Relaxed structures from a DFT study of an N dangling bond (backed by two Ga and one Al) near the interface of Al2O3 on Al0.25Ga0.75N(0001)

They can include metastable forms and reference structures, such as a clean host or a free molecule. Learned potentials proposed many of the starting structures, and made any amorphous part.

A reaction's end (Al71Ga56H6N75O79), relaxed in r2SCAN:
287
Lattice="11.4785 0 0 -0.4415 11.47 0 -0.3357 -0.4538 23.5157" pbc="T T T"
N 3.484 0.892 0.021
N 5.57 3.189 0.042
N 2.523 4.016 0.115
N 10.948 4.806 0.119
N 7.845 5.505 0.072
N 0.79 10.1 0.068
N 0.349 1.695 0.2
N 8.715 2.406 0.154
N 4.703 6.299 0.212
N 6.903 8.61 0.196
N 6.527 0.175 0.322
N 10.026 7.859 0.335
N 3.938 9.336 0.266
N 9.105 10.933 0.335
N 1.729 7.12 0.416
Al 5.166 1.47 0.73
Ga 2.175 2.19 0.725
Ga 7.342 3.73 0.689
Ga 10.466 3.015 0.755
Ga 4.316 4.471 0.774
Ga 1.216 5.265 0.827
Ga 9.567 6.012 0.818
Ga 6.54 6.774 0.787
Ga 2.554 10.631 0.769
Ga 10.948 11.353 0.811
Al 8.274 0.73 0.887
Al 3.497 7.589 0.895
Ga 0.328 8.382 0.892
Ga 8.65 9.107 0.911
Al 5.653 9.852 0.871
N 5.163 1.401 2.676
N 2.146 2.178 2.701
N 10.507 2.979 2.708
N 7.39 3.734 2.691
N 4.307 4.499 2.734
N 6.518 6.807 2.743
N 2.542 10.676 2.731
N 8.231 0.692 2.765
N 1.232 5.307 2.777
N 9.607 6.023 2.772
N 3.407 7.571 2.773
N 0.375 8.323 2.827
N 8.713 9.101 2.826
N 5.651 9.905 2.757
N 10.94 11.382 2.755
Al 6.495 0.195 3.347
Al 3.435 0.941 3.34
Ga 5.631 3.201 3.323
Ga 0.357 1.709 3.357
Ga 8.727 2.484 3.358
Ga 2.542 3.982 3.354
Ga 10.942 4.753 3.39
Ga 7.827 5.509 3.362
Ga 4.753 6.287 3.37
Al 1.676 7.055 3.382
Ga 10.054 7.816 3.399
Ga 6.941 8.589 3.414
Ga 3.864 9.379 3.367
Ga 0.798 10.13 3.413
Ga 9.155 10.902 3.399
N 6.516 0.185 5.247
N 3.4 0.903 5.258
N 0.308 1.729 5.316
N 8.78 2.482 5.317
N 5.641 3.219 5.282
N 2.54 3.981 5.305
N 10.922 4.711 5.349
N 7.807 5.549 5.316
N 4.794 6.318 5.324
N 1.66 7.042 5.282
N 10.026 7.844 5.347
N 3.835 9.397 5.314
N 6.983 8.568 5.364
N 0.821 10.136 5.356
N 9.167 10.845 5.351
Ga 8.28 0.687 5.93
Ga 5.171 1.435 5.905
Ga 2.094 2.196 5.949
Ga 7.411 3.738 5.92
Ga 4.317 4.509 5.896
Ga 9.601 6.03 5.928
Al 6.528 6.811 5.917
Ga 3.425 7.586 5.92
Ga 0.342 8.333 5.942
Al 8.729 9.092 5.938
Ga 5.63 9.875 5.923
Al 2.547 10.64 5.934
Ga 11.383 -0.074 5.967
Al 10.5 2.963 5.952
Ga 1.219 5.26 5.955
N 4.27 4.498 7.836
N 6.534 6.811 7.803
N 8.752 9.102 7.832
N 2.566 10.611 7.832
N -0.06 -0.047 7.924
N 8.284 0.71 7.888
N 5.159 1.449 7.856
N 2.057 2.23 7.926
N 10.498 2.907 7.862
N 7.439 3.702 7.873
N 1.251 5.229 7.93
N 9.617 6.015 7.868
N 3.432 7.627 7.872
N 0.346 8.319 7.89
N 5.585 9.879 7.869
Ga 5.628 3.238 8.441
Ga 4.758 6.302 8.416
Ga 6.962 8.621 8.445
Ga 6.502 0.196 8.505
Ga 3.395 0.926 8.514
Al 0.33 1.691 8.545
Al 8.749 2.451 8.466
Al 2.573 3.972 8.48
Ga 10.907 4.722 8.507
Ga 7.84 5.526 8.471
Ga 1.678 7.057 8.508
Ga 10.057 7.796 8.509
Al 3.855 9.381 8.474
Ga 0.806 10.098 8.539
Ga 9.193 10.888 8.505
N 8.779 2.467 10.349
N 4.768 6.28 10.334
N 5.605 3.271 10.377
N 2.656 3.98 10.388
N 7.813 5.536 10.418
N 6.939 8.697 10.379
N 3.856 9.416 10.37
N 6.462 0.206 10.466
N 3.369 0.891 10.482
N 0.305 1.682 10.493
N 10.878 4.697 10.479
N 1.695 7.031 10.482
N 10.062 7.76 10.455
N 0.85 10.046 10.503
N 9.213 10.885 10.451
Ga 7.407 3.716 10.917
Ga 1.239 5.201 10.886
Ga 5.125 1.514 11.029
Al 10.461 2.93 11.044
Al 4.385 4.563 10.984
Ga 6.504 6.863 10.959
Ga 3.496 7.599 10.974
Ga 8.748 9.107 11.002
Al 5.597 9.908 10.99
Ga 8.28 0.686 11.067
Ga 2.086 2.23 11.064
Ga 0.341 8.258 11.145
Al 2.553 10.6 11.111
Ga -0.06 -0.183 11.186
Ga 9.543 6.009 11.172
H 8.312 0.695 12.601
O 7.341 3.361 12.749
O 4.748 4.762 12.744
O 1.179 4.989 12.714
O 6.601 7.334 12.726
O 5.343 9.903 12.729
O 4.737 2.018 12.848
O 3.877 7.476 12.776
O 9.069 8.954 12.823
O 10.412 2.97 12.867
O 2.593 10.78 12.906
O 1.873 2.421 12.982
O 9.007 6.1 13.002
O 0.238 7.87 13.046
O -0.245 10.719 12.988
Al 5.695 3.384 13.62
Al 8.16 7.637 13.554
Al 8.767 2.838 13.74
Al 0.519 3.566 13.664
Al 5.326 8.287 13.694
Al 3.994 6.028 13.797
Al 0.844 6.369 13.78
Al 4.171 10.731 13.828
Al 10.576 9.181 13.947
Al 3.319 2.166 13.983
Al 1.144 11.15 14.181
O 8.694 1.272 14.623
O -0.357 5.33 14.578
O 2.412 6.167 14.649
O 6.969 8.557 14.75
O 5.551 0.393 14.815
O 4.147 3.54 14.832
Al 9.342 5.691 14.787
O 5.106 6.767 14.916
O 4.245 9.3 14.861
O 3.102 0.688 14.993
O 0.442 0.797 15.05
O 9.031 3.94 15.044
O 9.614 7.591 14.977
O 6.686 2.904 15.08
O 0.755 9.646 15.118
O 9.477 10.183 15.116
Al 10.172 0.435 15.254
Al 7.049 1.082 15.435
O 0.879 3.345 15.392
O 7.528 5.844 15.51
Al 8.002 9.541 15.843
Al 6.516 7.228 16.004
Al 7.506 4.13 16.168
Al 4.515 0.75 16.35
Al -0.106 4.728 16.316
Al 2.359 6.352 16.417
O 7.269 11.008 16.414
Al 0.562 1.916 16.543
Al 4.361 3.857 16.572
Al 4.033 9.03 16.55
O 2.52 8.101 16.727
O 10.317 1.259 16.782
O 9.752 5.681 16.794
Al 0.994 9.111 16.769
O 0.737 6.143 16.851
Al 9.655 7.467 16.892
O 6.152 1.341 17.036
O 7.991 8.16 16.969
O 3.819 2.266 17.121
O 5.94 4.417 17.215
O 5.318 7.953 17.213
O 3.276 5.108 17.272
O 10.81 8.779 17.293
O 3.951 10.659 17.294
O -0.2 3.391 17.529
O 8.493 3.692 17.654
Al 7.163 0.295 17.935
Al 9.618 2.375 17.943
O 1.518 1.307 17.982
O 1.564 9.797 18.366
Al 9.083 5.24 18.531
O 8.489 1.108 18.656
Al 3.272 2.223 18.8
O 9.714 7.115 18.828
Al 5.07 7.585 18.931
Al 5.906 4.541 19.035
Al 10.27 9.197 18.969
Al 1.52 -0.091 19.1
O 5.896 10.717 19.092
O 2.109 3.582 19.19
Al 2.956 5.204 19.199
O 8.676 10.016 19.206
Al 4.082 10.566 19.214
O -0.633 10.909 19.191
Al 0.284 3.362 19.317
O 4.673 5.916 19.273
O 1.711 6.556 19.302
O 3.742 8.729 19.258
O 10.661 4.838 19.438
O 3.397 0.518 19.468
O 10.568 2.056 19.474
O 4.802 3.181 19.513
Al 1.945 8.356 19.515
Al 9.849 0.389 19.564
O 7.542 5.126 19.561
Al -0.21 6.564 19.665
Al 7.101 9.615 19.728
O 6.478 8.029 19.812
O 0.109 8.398 19.955
O 1.575 -0.344 21.023
O 3.151 4.948 21.127
O 6.689 1.959 21.226
O 0.541 3.54 21.208
O 3.98 10.523 21.199
O 9.289 0.53 21.291
O 2.038 8.597 21.34
O 3.4 2.186 21.423
Al 5.217 2.849 21.4
O 5.816 4.666 21.419
O 10.619 6.252 21.4
O 8.913 3.747 21.465
Al 7.594 5.057 21.503
H 1.695 6.038 21.46
O 7.219 9.691 21.502
Al 3.178 0.367 21.553
H 0.994 6.163 21.642
O 7.954 6.861 21.619
O 4.799 7.55 21.601
O 10.004 9.201 21.62
Al 0.46 9.52 21.631
Al 2.239 3.535 21.745
Al 10.56 4.44 21.722
Al 8.309 2.025 21.77
Al 6.586 8.014 21.762
Al 4.498 5.796 21.863
Al 3.655 8.919 21.915
Al 9.56 7.478 22.025
Al 8.734 10.404 22.032
H 0.006 1.215 22.694
H 6.22 -0.297 22.812
H 1.407 6.711 22.916

A reaction's end (Al71Ga56H6N75O79), relaxed in r2SCAN:
287
Lattice="11.4785 0 0 -0.4415 11.47 0 -0.3357 -0.4538 23.5157" pbc="T T T"
N 3.484 0.892 0.021
N 5.57 3.189 0.042
N 2.523 4.016 0.115
N 10.948 4.806 0.119
N 7.845 5.505 0.072
N 0.79 10.1 0.067
N 0.349 1.695 0.2
N 8.715 2.406 0.153
N 4.703 6.3 0.211
N 6.903 8.61 0.195
N 6.527 0.175 0.322
N 10.026 7.859 0.334
N 3.938 9.336 0.265
N 9.105 10.933 0.335
N 1.729 7.12 0.416
Al 5.167 1.47 0.73
Ga 2.176 2.19 0.725
Ga 7.342 3.73 0.688
Ga 10.466 3.015 0.755
Ga 4.316 4.471 0.773
Ga 1.216 5.264 0.827
Ga 9.567 6.012 0.818
Ga 6.54 6.774 0.787
Ga 2.555 10.631 0.769
Ga 10.948 11.353 0.811
Al 8.274 0.73 0.887
Al 3.497 7.589 0.895
Ga 0.328 8.382 0.892
Ga 8.65 9.107 0.911
Al 5.653 9.852 0.871
N 5.163 1.401 2.676
N 2.146 2.178 2.701
N 10.507 2.979 2.708
N 7.39 3.734 2.69
N 4.307 4.499 2.733
N 6.519 6.807 2.742
N 2.542 10.676 2.73
N 8.232 0.692 2.765
N 1.232 5.307 2.777
N 9.607 6.023 2.771
N 3.407 7.571 2.773
N 0.375 8.323 2.826
N 8.713 9.101 2.825
N 5.652 9.904 2.756
N 10.94 11.382 2.754
Al 6.495 0.194 3.347
Al 3.435 0.941 3.34
Ga 5.631 3.201 3.323
Ga 0.358 1.709 3.357
Ga 8.727 2.484 3.358
Ga 2.542 3.982 3.353
Ga 10.942 4.753 3.39
Ga 7.827 5.509 3.362
Ga 4.753 6.287 3.37
Al 1.676 7.055 3.382
Ga 10.055 7.816 3.399
Ga 6.941 8.589 3.413
Ga 3.864 9.379 3.367
Ga 0.798 10.13 3.412
Ga 9.155 10.902 3.399
N 6.516 0.185 5.246
N 3.4 0.903 5.257
N 0.308 1.729 5.315
N 8.78 2.482 5.316
N 5.641 3.219 5.282
N 2.54 3.981 5.304
N 10.922 4.711 5.348
N 7.807 5.549 5.316
N 4.794 6.318 5.323
N 1.66 7.042 5.281
N 10.026 7.844 5.346
N 3.835 9.397 5.314
N 6.983 8.568 5.363
N 0.821 10.136 5.355
N 9.167 10.845 5.351
Ga 8.28 0.687 5.929
Ga 5.171 1.435 5.905
Ga 2.094 2.196 5.949
Ga 7.411 3.738 5.92
Ga 4.317 4.51 5.896
Ga 9.601 6.03 5.927
Al 6.528 6.811 5.917
Ga 3.425 7.586 5.92
Ga 0.342 8.333 5.941
Al 8.729 9.092 5.938
Ga 5.63 9.875 5.922
Al 2.547 10.64 5.934
Ga 11.383 -0.074 5.967
Al 10.5 2.963 5.952
Ga 1.219 5.26 5.954
N 4.27 4.498 7.835
N 6.534 6.811 7.802
N 8.752 9.102 7.832
N 2.566 10.611 7.832
N -0.06 -0.047 7.924
N 8.284 0.71 7.887
N 5.159 1.449 7.855
N 2.057 2.23 7.926
N 10.498 2.907 7.862
N 7.439 3.702 7.873
N 1.251 5.229 7.93
N 9.617 6.015 7.868
N 3.432 7.627 7.872
N 0.346 8.319 7.889
N 5.585 9.879 7.869
Ga 5.628 3.238 8.441
Ga 4.758 6.302 8.415
Ga 6.962 8.621 8.445
Ga 6.502 0.196 8.505
Ga 3.395 0.926 8.513
Al 0.33 1.691 8.545
Al 8.749 2.451 8.465
Al 2.573 3.972 8.479
Ga 10.907 4.722 8.507
Ga 7.84 5.526 8.471
Ga 1.679 7.057 8.508
Ga 10.057 7.796 8.509
Al 3.855 9.382 8.474
Ga 0.806 10.098 8.538
Ga 9.193 10.888 8.505
N 8.779 2.467 10.348
N 4.768 6.28 10.334
N 5.606 3.271 10.377
N 2.656 3.98 10.388
N 7.813 5.536 10.418
N 6.939 8.698 10.378
N 3.856 9.416 10.37
N 6.462 0.206 10.466
N 3.369 0.891 10.482
N 0.305 1.682 10.493
N 10.878 4.697 10.479
N 1.695 7.031 10.481
N 10.063 7.76 10.455
N 0.85 10.046 10.502
N 9.213 10.885 10.451
Ga 7.407 3.716 10.917
Ga 1.239 5.201 10.886
Ga 5.125 1.514 11.029
Al 10.461 2.93 11.043
Al 4.385 4.563 10.984
Ga 6.504 6.864 10.958
Ga 3.496 7.599 10.974
Ga 8.748 9.107 11.002
Al 5.597 9.908 10.99
Ga 8.28 0.686 11.066
Ga 2.086 2.23 11.064
Ga 0.341 8.258 11.145
Al 2.553 10.6 11.111
Ga -0.06 -0.183 11.186
Ga 9.543 6.009 11.172
H 8.312 0.696 12.6
O 7.341 3.361 12.748
O 4.748 4.762 12.743
O 1.18 4.989 12.714
O 6.601 7.334 12.725
O 5.342 9.903 12.729
O 4.737 2.018 12.848
O 3.877 7.476 12.776
O 9.068 8.954 12.823
O 10.413 2.97 12.867
O 2.593 10.78 12.906
O 1.873 2.421 12.982
O 9.007 6.1 13.002
O 0.238 7.87 13.046
O -0.245 10.719 12.987
Al 5.695 3.384 13.62
Al 8.16 7.637 13.554
Al 8.768 2.838 13.739
Al 0.519 3.566 13.663
Al 5.326 8.287 13.694
Al 3.994 6.028 13.797
Al 0.844 6.369 13.779
Al 4.171 10.731 13.828
Al 10.576 9.181 13.947
Al 3.319 2.166 13.983
Al 1.144 11.15 14.18
O 8.694 1.272 14.623
O -0.357 5.329 14.577
O 2.412 6.167 14.649
O 6.969 8.557 14.749
O 5.551 0.393 14.815
O 4.147 3.54 14.832
Al 9.342 5.691 14.787
O 5.106 6.767 14.916
O 4.245 9.301 14.86
O 3.102 0.688 14.992
O 0.442 0.797 15.049
O 9.031 3.94 15.044
O 9.614 7.591 14.977
O 6.686 2.904 15.08
O 0.755 9.646 15.118
O 9.477 10.183 15.116
Al 10.172 0.435 15.254
Al 7.049 1.082 15.435
O 0.88 3.345 15.392
O 7.529 5.844 15.51
Al 8.002 9.541 15.843
Al 6.516 7.228 16.004
Al 7.506 4.13 16.168
Al 4.515 0.75 16.349
Al -0.106 4.728 16.316
Al 2.359 6.352 16.416
O 7.269 11.008 16.414
Al 0.562 1.916 16.543
Al 4.361 3.858 16.571
Al 4.033 9.03 16.55
O 2.52 8.101 16.727
O 10.317 1.259 16.782
O 9.753 5.681 16.793
Al 0.994 9.111 16.769
O 0.737 6.143 16.85
Al 9.655 7.467 16.892
O 6.152 1.341 17.035
O 7.991 8.16 16.969
O 3.819 2.266 17.12
O 5.94 4.417 17.214
O 5.319 7.953 17.212
O 3.276 5.108 17.272
O 10.81 8.779 17.293
O 3.951 10.659 17.294
O -0.2 3.391 17.528
O 8.493 3.692 17.654
Al 7.163 0.295 17.935
Al 9.619 2.375 17.942
O 1.518 1.307 17.981
O 1.564 9.797 18.366
Al 9.084 5.24 18.531
O 8.489 1.109 18.656
Al 3.272 2.223 18.8
O 9.714 7.115 18.828
Al 5.07 7.585 18.93
Al 5.906 4.541 19.035
Al 10.27 9.197 18.968
Al 1.52 -0.091 19.099
O 5.896 10.717 19.092
O 2.109 3.582 19.19
Al 2.956 5.204 19.198
O 8.676 10.016 19.205
Al 4.083 10.566 19.213
O -0.633 10.909 19.191
Al 0.284 3.363 19.317
O 4.673 5.916 19.272
O 1.711 6.556 19.301
O 3.742 8.729 19.258
O 10.662 4.838 19.437
O 3.397 0.518 19.467
O 10.569 2.057 19.474
O 4.802 3.181 19.512
Al 1.945 8.356 19.515
Al 9.849 0.389 19.564
O 7.542 5.125 19.561
Al -0.21 6.564 19.664
Al 7.101 9.615 19.728
O 6.478 8.029 19.812
O 0.109 8.398 19.954
O 1.575 -0.344 21.023
O 3.151 4.948 21.126
O 6.689 1.959 21.225
O 0.541 3.54 21.207
O 3.98 10.523 21.198
O 9.289 0.53 21.29
O 2.038 8.597 21.34
O 3.4 2.186 21.423
Al 5.217 2.849 21.4
O 5.816 4.666 21.418
O 10.619 6.252 21.4
O 8.914 3.747 21.464
Al 7.594 5.057 21.502
H 1.695 6.04 21.459
O 7.219 9.691 21.501
Al 3.178 0.367 21.553
H 0.994 6.163 21.642
O 7.955 6.861 21.618
O 4.799 7.55 21.601
O 10.004 9.201 21.619
Al 0.46 9.52 21.63
Al 2.24 3.536 21.745
Al 10.56 4.44 21.722
Al 8.309 2.025 21.77
Al 6.587 8.014 21.761
Al 4.498 5.796 21.863
Al 3.655 8.919 21.914
Al 9.56 7.478 22.024
Al 8.735 10.404 22.032
H 0.006 1.215 22.693
H 6.22 -0.297 22.811
H 1.407 6.711 22.915

A reaction's end (Al71Ga56H6N75O79), relaxed in r2SCAN:
287
Lattice="11.4785 0 0 -0.4415 11.47 0 -0.3357 -0.4538 23.5157" pbc="T T T"
N 3.484 0.891 0.022
N 5.571 3.188 0.043
N 2.524 4.015 0.116
N 10.949 4.805 0.12
N 7.846 5.504 0.073
N 0.791 10.1 0.069
N 0.35 1.694 0.201
N 8.716 2.405 0.155
N 4.704 6.299 0.213
N 6.904 8.61 0.197
N 6.528 0.175 0.323
N 10.027 7.859 0.336
N 3.939 9.335 0.267
N 9.106 10.932 0.336
N 1.73 7.119 0.417
Al 5.167 1.469 0.732
Ga 2.176 2.19 0.726
Ga 7.343 3.73 0.69
Ga 10.467 3.015 0.756
Ga 4.317 4.471 0.775
Ga 1.217 5.264 0.828
Ga 9.568 6.011 0.819
Ga 6.54 6.773 0.788
Ga 2.555 10.631 0.77
Ga 10.949 11.352 0.812
Al 8.275 0.729 0.888
Al 3.498 7.589 0.896
Ga 0.329 8.382 0.893
Ga 8.651 9.106 0.913
Al 5.653 9.852 0.872
N 5.163 1.401 2.678
N 2.146 2.177 2.702
N 10.507 2.978 2.709
N 7.391 3.734 2.692
N 4.308 4.498 2.735
N 6.519 6.806 2.744
N 2.543 10.675 2.732
N 8.232 0.692 2.766
N 1.232 5.306 2.778
N 9.608 6.022 2.773
N 3.407 7.571 2.775
N 0.376 8.323 2.828
N 8.714 9.1 2.827
N 5.652 9.904 2.758
N 10.94 11.382 2.756
Al 6.495 0.194 3.348
Al 3.436 0.94 3.341
Ga 5.632 3.2 3.324
Ga 0.358 1.708 3.358
Ga 8.727 2.483 3.359
Ga 2.542 3.981 3.354
Ga 10.943 4.753 3.391
Ga 7.828 5.508 3.363
Ga 4.754 6.287 3.371
Al 1.677 7.055 3.383
Ga 10.055 7.815 3.4
Ga 6.942 8.588 3.415
Ga 3.865 9.378 3.368
Ga 0.799 10.129 3.414
Ga 9.156 10.901 3.4
N 6.517 0.185 5.247
N 3.401 0.902 5.258
N 0.308 1.728 5.317
N 8.78 2.481 5.318
N 5.642 3.218 5.283
N 2.541 3.98 5.306
N 10.923 4.71 5.35
N 7.808 5.549 5.318
N 4.795 6.317 5.325
N 1.661 7.041 5.283
N 10.027 7.843 5.348
N 3.836 9.396 5.315
N 6.984 8.567 5.365
N 0.821 10.135 5.357
N 9.167 10.844 5.352
Ga 8.281 0.686 5.93
Ga 5.172 1.435 5.907
Ga 2.094 2.195 5.95
Ga 7.412 3.737 5.921
Ga 4.318 4.509 5.897
Ga 9.602 6.029 5.928
Al 6.529 6.81 5.918
Ga 3.426 7.585 5.921
Ga 0.343 8.332 5.942
Al 8.729 9.092 5.939
Ga 5.63 9.875 5.924
Al 2.547 10.64 5.935
Ga 11.384 -0.075 5.968
Al 10.501 2.962 5.953
Ga 1.219 5.26 5.955
N 4.271 4.497 7.837
N 6.535 6.81 7.804
N 8.752 9.102 7.833
N 2.567 10.611 7.833
N -0.06 -0.048 7.925
N 8.285 0.709 7.889
N 5.16 1.448 7.857
N 2.057 2.23 7.927
N 10.498 2.906 7.863
N 7.439 3.702 7.874
N 1.252 5.228 7.931
N 9.618 6.014 7.869
N 3.433 7.626 7.873
N 0.347 8.319 7.891
N 5.585 9.879 7.87
Ga 5.629 3.238 8.442
Ga 4.758 6.301 8.416
Ga 6.963 8.62 8.446
Ga 6.502 0.196 8.506
Ga 3.396 0.925 8.515
Al 0.331 1.691 8.546
Al 8.749 2.451 8.466
Al 2.573 3.971 8.481
Ga 10.908 4.721 8.508
Ga 7.84 5.525 8.472
Ga 1.679 7.056 8.509
Ga 10.057 7.796 8.51
Al 3.856 9.381 8.475
Ga 0.807 10.098 8.54
Ga 9.193 10.887 8.506
N 8.779 2.466 10.35
N 4.769 6.279 10.335
N 5.606 3.27 10.378
N 2.657 3.979 10.389
N 7.814 5.536 10.419
N 6.939 8.697 10.38
N 3.857 9.415 10.371
N 6.463 0.206 10.467
N 3.369 0.89 10.483
N 0.305 1.681 10.494
N 10.879 4.696 10.48
N 1.695 7.031 10.482
N 10.063 7.76 10.456
N 0.851 10.046 10.504
N 9.214 10.884 10.452
Ga 7.408 3.715 10.918
Ga 1.239 5.201 10.887
Ga 5.125 1.513 11.03
Al 10.461 2.929 11.045
Al 4.385 4.562 10.985
Ga 6.504 6.863 10.96
Ga 3.496 7.598 10.975
Ga 8.748 9.106 11.004
Al 5.597 9.907 10.991
Ga 8.281 0.685 11.068
Ga 2.086 2.229 11.065
Ga 0.341 8.257 11.146
Al 2.554 10.599 11.112
Ga -0.06 -0.184 11.187
Ga 9.543 6.008 11.173
H 8.313 0.694 12.601
O 7.341 3.36 12.75
O 4.748 4.761 12.745
O 1.18 4.988 12.715
O 6.601 7.333 12.727
O 5.343 9.902 12.731
O 4.738 2.017 12.849
O 3.878 7.476 12.777
O 9.069 8.953 12.824
O 10.413 2.969 12.868
O 2.593 10.779 12.907
O 1.874 2.42 12.983
O 9.008 6.099 13.004
O 0.238 7.87 13.047
O -0.244 10.718 12.989
Al 5.695 3.383 13.621
Al 8.161 7.636 13.555
Al 8.768 2.837 13.741
Al 0.519 3.565 13.665
Al 5.326 8.286 13.695
Al 3.995 6.027 13.799
Al 0.844 6.368 13.781
Al 4.172 10.73 13.829
Al 10.576 9.181 13.948
Al 3.319 2.165 13.984
Al 1.145 11.149 14.182
O 8.695 1.272 14.624
O -0.356 5.329 14.579
O 2.413 6.167 14.65
O 5.552 0.392 14.816
O 4.148 3.539 14.833
Al 9.342 5.69 14.788
O 6.969 8.556 14.751
O 5.106 6.767 14.918
O 4.245 9.3 14.862
O 3.103 0.687 14.994
O 9.032 3.939 15.046
O 9.614 7.591 14.978
O 0.443 0.796 15.051
O 6.687 2.904 15.082
O 0.755 9.645 15.119
O 9.478 10.183 15.118
Al 10.172 0.435 15.255
Al 7.049 1.081 15.436
O 0.88 3.344 15.393
O 7.529 5.843 15.512
Al 8.002 9.54 15.844
Al 6.517 7.227 16.005
Al 7.506 4.129 16.169
Al -0.105 4.728 16.317
Al 4.516 0.749 16.351
Al 2.36 6.352 16.418
O 7.27 11.007 16.416
Al 0.563 1.915 16.544
Al 4.362 3.857 16.573
Al 4.034 9.029 16.552
O 2.52 8.1 16.729
O 10.318 1.259 16.783
O 9.753 5.68 16.795
Al 0.995 9.111 16.77
O 0.738 6.142 16.851
Al 9.656 7.466 16.894
O 6.153 1.34 17.037
O 7.992 8.159 16.97
O 3.819 2.265 17.122
O 5.941 4.416 17.216
O 5.319 7.952 17.214
O 3.276 5.107 17.273
O 10.811 8.778 17.294
O 3.952 10.658 17.295
O -0.199 3.391 17.53
O 8.494 3.691 17.656
Al 7.163 0.294 17.936
Al 9.619 2.375 17.944
O 1.518 1.306 17.983
O 1.564 9.796 18.367
Al 9.084 5.239 18.532
O 8.489 1.108 18.657
Al 3.273 2.222 18.802
O 9.715 7.114 18.829
Al 5.071 7.584 18.932
Al 5.907 4.54 19.037
Al 10.271 9.196 18.97
Al 1.521 -0.092 19.101
O 5.896 10.716 19.093
O 2.11 3.582 19.192
Al 2.957 5.204 19.2
O 8.676 10.015 19.206
Al 4.083 10.565 19.215
O -0.632 10.908 19.193
Al 0.284 3.361 19.318
O 4.673 5.915 19.274
O 1.712 6.555 19.303
O 3.743 8.728 19.259
O 10.662 4.837 19.44
O 3.397 0.517 19.469
O 10.569 2.055 19.475
O 4.803 3.18 19.514
Al 1.946 8.355 19.517
Al 9.85 0.388 19.565
O 7.543 5.125 19.563
Al -0.209 6.563 19.667
Al 7.101 9.615 19.729
O 6.479 8.028 19.814
O 0.11 8.397 19.956
O 1.576 -0.346 21.024
O 3.151 4.948 21.128
O 6.69 1.958 21.227
O 0.542 3.538 21.209
O 3.98 10.522 21.2
O 9.289 0.529 21.292
O 2.039 8.595 21.342
O 3.401 2.185 21.424
Al 5.217 2.848 21.402
O 5.817 4.666 21.42
O 10.619 6.251 21.402
O 8.914 3.746 21.466
Al 7.594 5.057 21.504
H 1.694 6.034 21.462
O 7.22 9.69 21.503
Al 3.179 0.366 21.555
H 0.992 6.159 21.643
O 7.955 6.86 21.62
O 4.8 7.549 21.602
O 10.004 9.2 21.621
Al 0.46 9.519 21.632
Al 2.24 3.535 21.746
Al 10.561 4.439 21.722
Al 8.31 2.025 21.772
Al 6.587 8.013 21.763
Al 4.499 5.795 21.864
Al 3.656 8.918 21.916
Al 9.56 7.478 22.026
Al 8.735 10.403 22.034
H 0.007 1.215 22.695
H 6.221 -0.297 22.813
H 1.408 6.711 22.917
